Relaxed structures from a DFT study of an O vacancy near the interface of amorphous La2O3 on amorphous HfO2

They can include metastable forms and reference structures, such as a clean host or a free molecule. Learned potentials proposed many of the starting structures, and made any amorphous part.

A periodic cell (Hf40La36O133), relaxed in r2SCAN:
209
Lattice="11 0 0 0 11 0 0 0 24.8596" pbc="T T T"
La 1.917 9.211 0.101
La 1.323 4.875 0.218
O 4.445 6.131 0.271
Hf 9.6 7.14 0.336
O 8.267 2.262 0.399
O 0.648 10.887 0.825
O 0.452 7.54 0.885
La 7.679 10.587 0.981
La 4.44 1.893 1.074
O 0.436 3.013 1.427
O 8.709 8.505 1.424
La 7.459 4.419 1.473
O 5.816 8.475 1.61
O 9.407 5.627 1.69
O 2.805 8.608 2.078
O 6.071 0.555 2.366
O 1.766 5.539 2.417
O 4.408 3.627 2.499
La 4.1 5.903 2.749
La 0.734 0.741 2.936
O 3.221 0.818 3.011
O 6.441 5.654 3.175
La 4.52 9.735 3.213
O 9.356 0.243 3.298
La 10.968 4.266 3.41
La 7.674 7.638 3.431
La 0.878 7.777 3.412
La 7.582 1.414 4.043
O 1.04 9.977 4.403
La 3.536 2.633 4.51
O 9.707 8.016 4.457
O 1.039 2.533 4.564
O 6.371 9.125 4.562
O 3.972 4.957 5.012
O 0.549 5.816 4.983
O 3.583 8.162 5.026
O 5.776 2.334 5.368
La 9.864 10.062 5.672
La 6.217 4.668 5.752
O 7.381 6.625 5.985
O 8.28 0.745 6.112
La 2.537 10.077 6.236
La 2.483 6.298 6.414
La 9.733 6.62 6.458
O 0.779 8.064 6.524
La 5.58 8.157 6.594
O 2.921 1.857 6.792
La 0.721 2.357 6.98
O 4.979 10.369 7.133
O 0.53 10.932 7.208
La 6.465 1.17 7.417
O 9.183 8.771 7.682
O 1.694 4.461 7.772
O 4.516 5.731 7.764
O 6.456 3.492 8.005
O 3.165 8.454 7.999
La 3.9 3.419 8.4
La 0.584 8.81 8.649
O 9.717 5.864 8.729
O 5.912 8.104 9.136
O 0.539 2.287 9.367
La 4.348 9.964 9.425
O 7.415 0.235 9.519
La 7.764 4.835 9.522
O 4.501 1.347 9.585
La 8.021 8.957 9.69
La 0.555 4.841 9.929
La 3.959 6.644 9.88
O 1.668 7.031 10.031
O 2.067 10.298 10.008
La 9.701 0.998 10.21
O 2.875 3.965 10.431
O 10.187 9.616 10.463
O 9.183 3.409 10.556
La 2.118 1.384 10.838
O 5.914 4.111 11.08
La 6.152 1.802 11.311
O 3.894 8.57 11.539
O 7.833 6.009 11.668
La 1.324 8.826 11.805
O 8.364 1.201 12.152
O 0.083 1.347 12.241
O 4.427 5.908 12.289
O 7.627 9.575 12.333
O 3.903 1.662 12.387
O 10.8 7.09 12.366
O 0.927 4.636 12.45
La 3.16 3.935 12.801
Hf 6.373 5.181 12.774
La 9.632 3.25 12.908
La 8.683 7.703 13.074
O 2.063 10.769 13.178
O 7.198 3.344 13.324
Hf 4.246 7.696 13.303
O 6.045 0.791 13.62
O 6.239 7.21 13.647
O 2.24 7.479 13.587
Hf 8.05 10.988 13.649
Hf 0.74 6.16 13.836
Hf 3.901 0.389 14.021
O 9.892 9.886 14.12
Hf 0.436 0.583 14.163
O 4.414 9.44 14.389
O 5.23 4.421 14.461
O 9.595 1.515 14.562
O 1.342 2.298 14.634
O 10.594 4.565 14.737
O 7.914 5.856 14.792
Hf 6.297 2.502 14.948
O 2.391 5.043 14.894
O 10.315 7.25 15.02
O 4.194 2.037 15.068
O 7.647 8.999 15.407
O 4.464 7.07 15.459
O 7.491 0.814 15.681
Hf 6.572 7.137 15.727
O 2.697 10.874 15.866
O 8.07 3.372 16.05
Hf 1.137 3.724 15.991
Hf 4.14 4.907 16.122
Hf 9.374 5.438 16.14
Hf 9.713 8.928 16.057
O 10.986 0.036 16.204
O 5.106 0.026 16.429
Hf 3.953 9.095 16.382
Hf 9.291 1.45 16.688
O 5.46 3.053 16.862
O 2.923 3.449 16.884
O 0.392 5.687 16.881
O 8.656 7.206 17.018
Hf 6.823 10.28 17.024
Hf 3.774 1.543 17.166
O 10.678 2.928 17.158
O 5.945 5.601 17.191
O 2.231 8.382 17.165
O 5.76 8.467 17.195
O 8.822 10.441 17.419
Hf 1.453 10.348 17.543
O 3.349 6.063 17.622
O 10.85 8.935 17.724
Hf 7.112 3.689 17.866
O 1.854 1.387 18.012
O 8.765 4.901 18.049
O 7.892 1.838 18.195
O 3.497 10.327 18.24
Hf 1.424 6.624 18.287
O 1.42 4.527 18.984
Hf 4.833 6.274 18.965
O 6.248 10.334 18.968
O 10.116 1.059 19.072
O 4.627 1.695 19.115
Hf 0.582 2.64 19.151
Hf 8.89 6.54 19.184
O 8.472 8.519 19.21
Hf 9.854 10.021 19.319
O 6.845 6.525 19.641
O 10.857 6.986 19.628
O 0.936 10.314 19.555
O 4.455 4.567 19.812
O 7.042 3.441 19.861
Hf 4.472 10.796 19.936
O 2.728 6.651 20.079
O 4.779 7.976 20.067
Hf 6.687 8.641 20.147
Hf 8.443 1.872 20.343
O 9.953 3.311 20.286
O 1.744 2.615 20.798
Hf 5.263 2.849 20.776
Hf 2.422 4.69 20.811
O 8.486 10.774 20.766
O 10.335 9.141 21.24
O 3.161 9.664 21.157
O 9.062 5.891 21.251
O 5.759 9.98 21.401
O 0.641 5.257 21.474
Hf 1.227 9.961 21.471
O 4.141 1.075 21.635
O 6.721 1.691 21.626
Hf 3.602 7.652 21.845
O 7.562 7.971 21.801
Hf 10.793 7.067 21.934
O 3.727 3.519 22.002
Hf 10.124 4.068 22.24
O 6.121 4.252 22.25
O 9.109 2.215 22.39
O 1.529 8.134 22.424
Hf 7.346 5.954 22.454
O 2.963 5.85 22.611
O 5.363 6.691 22.646
Hf 8.548 9.613 22.55
O 1.082 0.466 22.662
Hf 2.488 2.026 22.806
Hf 5.005 10.713 23.123
O 0.684 3.159 23.276
O 8.4 4.412 23.365
O 9.684 8.144 23.377
Hf 7.283 2.578 23.482
Hf 4.531 4.765 23.572
O 10.582 5.809 23.63
O 4.107 8.818 23.642
O 6.696 9.446 23.859
O 9.035 10.832 23.95
O 3.358 0.56 24.083
O 6.071 0.993 24.203
O 3.133 3.385 24.378
O 7.392 6.608 24.415
La 10.489 1.537 24.556
Hf 5.687 7.763 24.634
O 5.902 3.657 24.701

A periodic cell (Hf40La36O133, charge +2), relaxed in HSE06:
209
Lattice="11 0 0 0 11 0 0 0 24.8596" pbc="T T T"
La 1.808 9.291 0.025
La 1.312 4.804 0.118
O 8.258 2.28 0.317
O 4.212 6.028 0.287
Hf 9.653 7.216 0.378
La 7.746 10.755 0.948
O 0.602 10.989 0.867
O 0.533 7.426 0.957
La 4.369 1.927 1.078
La 7.641 4.43 1.183
O 0.294 3.253 1.44
O 8.719 8.583 1.427
O 9.383 5.783 1.804
O 5.611 7.881 1.889
O 2.701 8.82 1.998
O 5.936 0.495 2.22
O 3.755 3.701 2.406
La 4.219 5.849 2.835
O 9.216 0.6 2.985
La 0.67 0.863 2.98
O 6.584 5.273 3.099
La 4.495 9.698 3.107
O 3.21 0.805 3.221
La 7.723 7.519 3.391
La 0.882 8.024 3.381
La 10.855 4.427 3.553
O 1.659 5.904 3.847
La 7.318 0.714 4.202
O 9.728 7.959 4.437
O 6.648 9.415 4.41
O 0.921 10.11 4.469
O 0.969 2.659 4.562
La 3.537 2.719 4.551
O 3.766 8.352 4.98
O 4.329 4.945 5.051
O 5.881 2.273 5.217
O 9.229 4.588 5.151
La 6.683 4.501 5.467
O 7.25 6.754 5.814
La 9.901 9.969 5.827
La 2.689 10.36 6.168
O 8.464 0.758 6.263
La 2.618 6.324 6.304
La 9.58 6.532 6.522
O 0.685 7.622 6.466
La 5.644 8.264 6.545
O 2.87 1.826 6.74
La 0.657 2.372 6.954
O 5.123 10.492 7.077
O 0.625 10.818 7.201
La 6.588 1.241 7.523
O 1.623 4.448 7.515
O 9.185 8.716 7.688
O 3.097 8.704 7.824
O 6.499 3.555 7.927
O 4.276 5.784 7.914
La 3.916 3.484 8.308
La 0.693 8.769 8.557
O 9.666 5.758 8.737
O 5.924 8.184 9.045
O 0.563 2.318 9.316
La 4.354 9.983 9.367
O 7.479 0.262 9.533
O 4.547 1.368 9.545
La 7.769 4.787 9.6
La 8.051 8.991 9.719
La 0.578 4.842 9.87
La 3.967 6.642 9.975
O 1.697 7.057 9.981
O 2.112 10.308 10.024
La 9.748 0.987 10.246
O 2.896 4.04 10.329
O 10.261 9.615 10.355
O 9.209 3.38 10.572
La 2.151 1.396 10.78
O 5.915 4.091 11.122
La 6.147 1.793 11.349
O 3.942 8.592 11.543
O 7.852 5.973 11.717
La 1.333 8.85 11.779
O 8.369 1.196 12.152
O 0.107 1.344 12.21
O 4.44 5.914 12.311
O 7.687 9.548 12.31
O 3.881 1.683 12.372
O 0.95 4.668 12.391
O 10.8 7.137 12.366
La 3.163 3.96 12.757
Hf 6.377 5.163 12.811
La 9.635 3.241 12.91
La 8.688 7.68 13.115
O 2.058 10.746 13.193
O 7.216 3.333 13.348
Hf 4.263 7.721 13.316
O 2.257 7.486 13.544
O 6.043 0.779 13.599
Hf 8.062 10.975 13.643
O 6.253 7.197 13.666
Hf 0.758 6.176 13.794
Hf 3.887 0.387 14
Hf 0.427 0.579 14.142
O 9.888 9.886 14.108
O 4.428 9.455 14.414
O 9.6 1.507 14.55
O 5.229 4.394 14.465
O 1.349 2.287 14.596
O 10.605 4.598 14.707
O 2.411 5.036 14.849
O 7.931 5.876 14.868
Hf 6.308 2.475 14.958
O 10.339 7.268 15.032
O 4.221 1.991 15.083
O 7.674 8.976 15.443
O 4.477 7.077 15.466
O 7.502 0.76 15.671
Hf 6.569 7.146 15.743
Hf 1.149 3.721 15.938
O 2.74 10.88 15.897
O 8.063 3.292 16.054
Hf 4.141 4.917 16.116
Hf 9.754 8.967 16.063
Hf 9.457 5.524 16.156
O 0 10.997 16.179
Hf 3.971 9.119 16.411
O 5.136 0.021 16.515
Hf 9.279 1.475 16.688
O 5.451 3.076 16.856
O 2.923 3.459 16.852
O 0.457 5.687 16.863
O 10.693 2.947 17.123
O 8.756 7.261 17.096
Hf 6.839 10.259 17.065
Hf 3.79 1.551 17.167
O 5.961 5.617 17.226
O 2.255 8.4 17.19
O 5.769 8.463 17.216
O 8.839 10.43 17.43
Hf 1.482 10.371 17.547
O 3.378 6.073 17.637
Hf 7.116 3.714 17.827
O 10.886 8.959 17.751
O 1.867 1.411 17.997
O 8.761 4.936 18.018
O 7.854 1.828 18.189
Hf 1.458 6.629 18.29
O 3.503 10.341 18.296
O 10.108 1.106 18.974
O 1.434 4.528 18.987
Hf 4.852 6.298 18.984
O 6.274 10.281 19.044
O 4.638 1.695 19.131
Hf 0.59 2.653 19.118
Hf 8.899 6.561 19.19
O 8.493 8.538 19.344
Hf 9.872 10.06 19.267
O 10.866 6.946 19.639
O 0.93 10.409 19.557
O 7.038 3.495 19.822
O 4.457 4.594 19.822
O 6.874 6.558 19.764
Hf 4.508 10.809 19.98
O 2.73 6.655 20.075
O 4.813 7.952 20.159
Hf 8.444 1.914 20.277
O 9.956 3.33 20.274
Hf 6.702 8.65 20.275
Hf 5.268 2.87 20.734
O 1.719 2.612 20.807
Hf 2.432 4.681 20.79
O 8.592 10.838 20.755
O 10.409 9.113 21.188
O 3.196 9.655 21.166
O 9.062 5.939 21.322
Hf 1.282 9.97 21.429
O 6.729 1.708 21.526
O 0.646 5.23 21.5
O 5.769 9.99 21.52
O 4.11 1.068 21.666
Hf 10.852 7.036 21.924
Hf 3.591 7.635 21.885
O 3.731 3.509 21.978
O 7.577 8.087 22.02
Hf 10.088 4.083 22.232
O 6.138 4.233 22.279
O 9.069 2.27 22.369
O 1.548 8.135 22.381
Hf 8.813 9.624 22.433
Hf 7.336 5.981 22.515
O 2.952 5.817 22.585
O 1.073 0.426 22.684
Hf 2.502 1.986 22.762
O 5.359 6.657 22.761
Hf 4.961 10.636 23.247
O 0.634 3.175 23.309
Hf 7.227 2.571 23.384
O 8.375 4.441 23.429
O 9.908 8.236 23.44
Hf 4.492 4.731 23.567
O 10.583 5.805 23.665
O 3.964 8.714 23.684
O 8.945 10.888 23.847
O 6.027 1.071 24.121
O 3.321 0.528 24.158
O 3.078 3.318 24.322
O 6.303 9.48 24.349
O 7.362 6.597 24.504
La 10.451 1.572 24.552
O 5.846 3.661 24.744
Hf 5.55 7.653 24.768

A periodic cell (Hf40La36O133, charge +1, net moment 1 μB), relaxed in HSE06:
209
Lattice="11 0 0 0 11 0 0 0 24.8596" pbc="T T T"
La 1.933 9.229 0.072
La 1.254 4.724 0.195
O 4.428 6.124 0.306
O 8.28 2.198 0.358
Hf 9.662 7.14 0.359
O 0.569 7.395 0.882
La 7.595 10.55 0.884
O 0.68 10.881 0.899
La 4.391 1.933 1.089
La 7.597 4.369 1.377
O 0.353 3.11 1.472
O 8.838 8.545 1.45
O 5.882 8.466 1.619
O 9.429 5.676 1.762
O 2.858 8.633 2.016
O 5.993 0.543 2.244
O 3.794 3.77 2.392
La 4.12 5.931 2.834
La 0.764 0.829 2.991
O 3.273 0.826 3.132
O 6.482 5.566 3.083
La 4.54 9.752 3.181
La 0.84 8.014 3.309
La 7.731 7.647 3.412
O 9.526 0.255 3.535
La 10.871 4.384 3.627
O 1.685 5.926 3.732
La 7.456 0.969 4.121
O 9.771 7.859 4.439
O 1.089 2.64 4.51
La 3.538 2.726 4.532
O 6.684 9.488 4.452
O 1.135 10.034 4.461
O 3.952 8.237 4.998
O 4.279 4.941 5.06
O 5.842 2.287 5.279
La 6.492 4.567 5.517
O 10.072 4.388 5.724
La 9.919 10.055 5.707
O 7.335 6.712 5.798
La 2.677 10.483 6.229
O 8.386 0.775 6.255
La 2.666 6.447 6.342
O 0.701 7.637 6.519
La 5.752 8.347 6.526
La 9.64 6.552 6.593
O 2.855 1.946 6.736
La 0.549 2.667 6.878
O 5.088 10.524 7.11
O 0.606 10.867 7.16
La 6.558 1.283 7.493
O 1.703 4.552 7.626
O 9.161 8.789 7.669
O 3.076 8.741 7.814
O 6.502 3.628 7.883
O 4.342 5.834 7.894
La 3.868 3.52 8.294
La 0.665 8.854 8.535
O 9.646 5.905 8.868
O 5.925 8.204 9.067
O 0.511 2.393 9.29
La 4.354 10 9.372
O 7.448 0.296 9.536
O 4.503 1.395 9.549
La 7.747 4.825 9.597
La 8.067 9.015 9.681
La 0.585 4.933 9.905
La 3.99 6.667 9.967
O 1.72 7.104 9.992
O 2.107 10.34 10.011
La 9.726 1.03 10.202
O 2.877 4.049 10.361
O 10.259 9.654 10.362
O 9.129 3.372 10.566
La 2.125 1.45 10.709
O 5.902 4.102 11.118
La 6.128 1.801 11.332
O 3.933 8.599 11.548
O 7.851 5.95 11.748
La 1.327 8.855 11.757
O 8.354 1.192 12.141
O 0.094 1.37 12.2
O 4.427 5.915 12.31
O 7.662 9.541 12.311
O 3.837 1.677 12.366
O 0.925 4.672 12.398
O 10.789 7.138 12.357
La 3.143 3.956 12.757
Hf 6.361 5.158 12.82
La 9.602 3.245 12.89
La 8.669 7.678 13.105
O 2.026 10.723 13.212
O 7.188 3.32 13.348
Hf 4.242 7.717 13.316
O 2.238 7.479 13.542
O 6.016 0.775 13.589
Hf 8.037 10.973 13.622
O 6.232 7.197 13.669
Hf 0.735 6.179 13.796
Hf 3.854 0.383 13.992
Hf 0.4 0.581 14.121
O 9.859 9.888 14.114
O 4.4 9.451 14.414
O 9.577 1.516 14.541
O 5.2 4.38 14.465
O 1.331 2.275 14.609
O 10.587 4.58 14.711
O 7.9 5.849 14.843
O 2.38 5.029 14.862
Hf 6.281 2.461 14.956
O 10.315 7.252 15.025
O 4.195 1.985 15.079
O 7.653 8.96 15.439
O 4.45 7.062 15.464
O 7.482 0.759 15.659
Hf 6.547 7.125 15.742
Hf 1.119 3.708 15.946
O 2.716 10.874 15.906
O 8.048 3.294 16.055
Hf 4.112 4.898 16.111
Hf 9.41 5.486 16.143
Hf 9.724 8.951 16.062
O 10.98 0.003 16.178
Hf 3.943 9.105 16.407
O 5.116 0.013 16.5
Hf 9.271 1.448 16.663
O 5.444 3.034 16.866
O 2.899 3.433 16.854
O 0.409 5.663 16.888
Hf 6.827 10.249 17.035
O 8.716 7.218 17.065
Hf 3.767 1.53 17.164
O 10.69 2.896 17.151
O 5.927 5.581 17.195
O 2.223 8.376 17.181
O 5.75 8.448 17.206
O 8.824 10.438 17.429
O 3.346 6.044 17.638
Hf 1.447 10.347 17.553
O 10.848 8.949 17.743
Hf 7.11 3.67 17.847
O 1.854 1.373 18.041
O 8.751 4.899 18.022
O 7.895 1.821 18.2
Hf 1.433 6.599 18.301
O 3.482 10.302 18.271
O 1.423 4.509 19.01
Hf 4.838 6.252 18.966
O 6.246 10.293 18.99
O 10.113 1.051 19.101
O 4.619 1.677 19.138
Hf 0.575 2.626 19.15
Hf 8.888 6.527 19.179
O 8.476 8.506 19.253
Hf 9.851 10.011 19.323
O 6.851 6.519 19.636
O 0.925 10.309 19.573
O 10.854 6.951 19.651
O 7.029 3.43 19.85
O 4.451 4.559 19.834
Hf 4.473 10.781 19.941
O 2.713 6.636 20.097
O 4.785 7.926 20.105
Hf 6.683 8.618 20.169
Hf 8.44 1.858 20.328
O 9.942 3.295 20.301
O 1.72 2.604 20.832
Hf 5.263 2.84 20.768
Hf 2.427 4.669 20.819
O 8.498 10.761 20.79
O 3.162 9.639 21.169
O 9.064 5.86 21.292
O 10.343 9.113 21.254
O 5.745 9.956 21.416
O 0.644 5.213 21.515
Hf 1.232 9.94 21.473
O 6.714 1.682 21.613
O 4.123 1.048 21.658
O 7.565 7.951 21.832
Hf 10.812 7.024 21.935
Hf 3.599 7.633 21.853
O 3.735 3.498 22.011
Hf 10.101 4.04 22.253
O 6.131 4.224 22.303
O 9.088 2.202 22.402
O 1.535 8.117 22.429
Hf 7.358 5.941 22.503
Hf 8.592 9.572 22.531
O 2.979 5.827 22.611
O 1.097 0.424 22.702
O 5.375 6.662 22.699
Hf 2.494 1.996 22.798
Hf 4.993 10.693 23.13
O 0.649 3.128 23.343
O 8.395 4.391 23.427
O 9.723 8.1 23.39
Hf 7.261 2.558 23.461
Hf 4.521 4.755 23.596
O 10.597 5.752 23.667
O 4.096 8.8 23.662
O 6.672 9.431 23.872
O 9.061 10.768 23.957
O 3.368 0.561 24.135
O 6.059 0.989 24.184
O 3.094 3.364 24.357
O 7.416 6.607 24.458
La 10.472 1.471 24.575
Hf 5.67 7.724 24.658
O 5.873 3.632 24.766

A periodic cell (Hf40La36O133, charge +1, net moment 1 μB), relaxed in HSE06:
209
Lattice="11 0 0 0 11 0 0 0 24.8596" pbc="T T T"
La 1.928 9.247 0.08
La 1.241 4.727 0.212
O 8.278 2.191 0.337
O 4.432 6.121 0.306
Hf 9.676 7.153 0.357
O 0.575 7.419 0.891
La 7.592 10.561 0.865
O 0.692 10.91 0.918
La 4.394 1.949 1.099
La 7.62 4.376 1.32
O 8.825 8.549 1.438
O 0.335 3.114 1.492
O 5.871 8.456 1.624
O 9.481 5.655 1.724
O 2.849 8.654 2.022
O 5.978 0.533 2.218
O 3.784 3.781 2.404
La 4.156 5.924 2.858
La 0.781 0.871 3.005
O 6.534 5.569 3.058
O 3.28 0.866 3.165
La 4.537 9.772 3.17
La 0.864 8.02 3.341
La 7.722 7.69 3.412
O 9.536 0.285 3.535
La 10.781 4.387 3.619
O 1.635 5.91 3.807
La 7.448 0.954 4.097
O 9.756 7.956 4.438
O 6.654 9.51 4.427
O 1.129 10.058 4.458
O 1.024 2.684 4.589
La 3.569 2.774 4.567
O 4.348 4.971 5.027
O 3.867 8.295 5.013
O 5.866 2.286 5.271
La 6.758 4.526 5.344
O 9.318 4.607 5.326
La 9.929 10.086 5.69
O 7.274 6.769 5.798
O 8.425 0.817 6.248
La 2.731 10.382 6.204
La 2.629 6.364 6.314
O 0.709 7.633 6.495
La 9.581 6.616 6.561
La 5.684 8.273 6.562
O 2.904 1.878 6.752
La 0.675 2.418 6.959
O 5.1 10.489 7.128
O 0.647 10.885 7.163
La 6.576 1.259 7.474
O 1.629 4.487 7.547
O 9.164 8.8 7.664
O 3.089 8.712 7.847
O 4.277 5.819 7.918
O 6.481 3.569 7.966
La 3.947 3.513 8.313
La 0.67 8.836 8.528
O 9.641 5.854 8.801
O 5.925 8.178 9.071
O 0.549 2.344 9.326
La 4.361 9.991 9.386
O 7.449 0.281 9.538
O 4.488 1.382 9.585
La 7.747 4.808 9.591
La 8.058 9.011 9.68
La 0.566 4.889 9.863
La 3.94 6.66 9.973
O 1.669 7.098 9.987
O 2.102 10.325 10.021
La 9.724 1.012 10.229
O 2.895 4.101 10.334
O 10.259 9.641 10.357
O 9.182 3.384 10.561
La 2.143 1.411 10.763
O 5.899 4.094 11.128
La 6.127 1.799 11.335
O 3.919 8.6 11.552
O 7.851 5.952 11.741
La 1.31 8.851 11.762
O 8.353 1.2 12.146
O 0.086 1.351 12.213
O 4.429 5.918 12.312
O 7.668 9.551 12.31
O 3.854 1.697 12.387
O 0.92 4.667 12.389
O 10.777 7.138 12.365
La 3.144 3.974 12.739
Hf 6.365 5.16 12.819
La 9.614 3.246 12.894
La 8.663 7.681 13.107
O 2.038 10.743 13.196
Hf 4.239 7.719 13.316
O 7.197 3.325 13.352
O 2.234 7.474 13.539
O 6.021 0.776 13.597
Hf 8.042 10.979 13.63
O 6.23 7.2 13.669
Hf 0.73 6.174 13.793
Hf 3.863 0.387 14.003
Hf 0.406 0.576 14.135
O 9.864 9.884 14.118
O 4.398 9.45 14.415
O 9.579 1.51 14.546
O 5.203 4.381 14.464
O 1.325 2.276 14.612
O 10.586 4.58 14.712
O 7.898 5.853 14.843
O 2.381 5.026 14.858
Hf 6.284 2.469 14.958
O 10.314 7.25 15.028
O 4.198 1.989 15.089
O 7.652 8.964 15.438
O 4.448 7.063 15.464
O 7.482 0.764 15.664
Hf 6.545 7.127 15.742
Hf 1.12 3.71 15.948
O 2.709 10.873 15.901
O 8.049 3.299 16.057
Hf 4.112 4.898 16.108
Hf 9.409 5.488 16.144
Hf 9.722 8.947 16.066
O 10.979 0.003 16.186
Hf 3.941 9.104 16.408
O 5.111 0.011 16.494
Hf 9.272 1.448 16.67
O 5.444 3.04 16.868
O 2.898 3.435 16.857
O 0.409 5.663 16.887
Hf 6.824 10.252 17.034
O 8.712 7.221 17.065
Hf 3.767 1.533 17.167
O 10.689 2.899 17.151
O 5.926 5.584 17.194
O 2.222 8.377 17.184
O 5.748 8.45 17.206
O 8.82 10.436 17.431
O 3.344 6.044 17.635
Hf 1.447 10.348 17.556
O 10.847 8.948 17.746
Hf 7.109 3.676 17.847
O 1.854 1.375 18.04
O 8.752 4.902 18.023
O 7.889 1.823 18.2
Hf 1.432 6.6 18.301
O 3.481 10.306 18.269
O 1.423 4.51 19.009
Hf 4.835 6.254 18.965
O 6.243 10.296 18.989
O 10.109 1.054 19.09
O 4.617 1.679 19.138
Hf 0.575 2.629 19.15
Hf 8.886 6.529 19.182
O 8.474 8.507 19.255
Hf 9.849 10.014 19.321
O 6.847 6.521 19.635
O 0.923 10.317 19.575
O 10.852 6.951 19.651
O 7.027 3.436 19.849
O 4.447 4.561 19.833
Hf 4.471 10.784 19.942
O 2.71 6.637 20.095
O 4.78 7.928 20.102
Hf 6.678 8.62 20.166
Hf 8.438 1.861 20.322
O 9.941 3.297 20.298
O 1.716 2.606 20.836
Hf 5.26 2.844 20.765
Hf 2.425 4.67 20.819
O 8.498 10.764 20.787
O 3.159 9.642 21.168
O 9.062 5.861 21.293
O 10.342 9.115 21.251
O 5.741 9.956 21.415
O 0.641 5.21 21.512
Hf 1.23 9.943 21.474
O 6.71 1.68 21.6
O 4.118 1.049 21.659
O 7.561 7.952 21.83
Hf 10.815 7.024 21.933
Hf 3.596 7.635 21.854
O 3.733 3.498 22.012
Hf 10.101 4.04 22.252
O 6.13 4.225 22.299
O 9.083 2.204 22.393
O 1.533 8.12 22.427
Hf 7.355 5.944 22.502
Hf 8.594 9.571 22.523
O 2.976 5.83 22.607
O 1.098 0.424 22.709
O 5.372 6.664 22.697
Hf 2.491 2.001 22.804
Hf 4.987 10.693 23.13
Hf 7.255 2.554 23.444
O 0.643 3.13 23.351
O 8.393 4.391 23.429
O 9.723 8.099 23.384
Hf 4.516 4.759 23.595
O 10.604 5.757 23.665
O 4.091 8.801 23.664
O 6.667 9.432 23.871
O 9.072 10.762 23.949
O 3.369 0.57 24.141
O 6.059 0.99 24.172
O 3.086 3.373 24.362
O 7.413 6.606 24.455
La 10.47 1.47 24.579
Hf 5.667 7.723 24.66
O 5.868 3.628 24.758
